Relaxed surfaces of ZrRhCu (P4/nmm)

Miller indices refer to the conventional cell with roughly a = 3.2 Å, c = 9.1 Å. A slab's termination, or an adsorbate's site, needn't be the most stable one. Unless it was free, the lattice is the bulk crystal's, which may come from another functional.

A (001) slab (4 Cu, 4 Rh and 4 Zr atoms), relaxed in r2SCAN:
12
Lattice="3.3866 0 0 0 3.3866 0 0 0 30.0386" pbc="T T F"
Rh 0.847 0.847 7.536
Zr 2.54 2.54 8.7
Cu 0.847 0.847 10.264
Cu 2.54 2.54 11.386
Zr 0.847 0.847 12.98
Rh 2.54 2.54 14.129
Rh 0.847 0.847 15.91
Zr 2.54 2.54 17.059
Cu 0.847 0.847 18.653
Cu 2.54 2.54 19.775
Zr 0.847 0.847 21.339
Rh 2.54 2.54 22.503
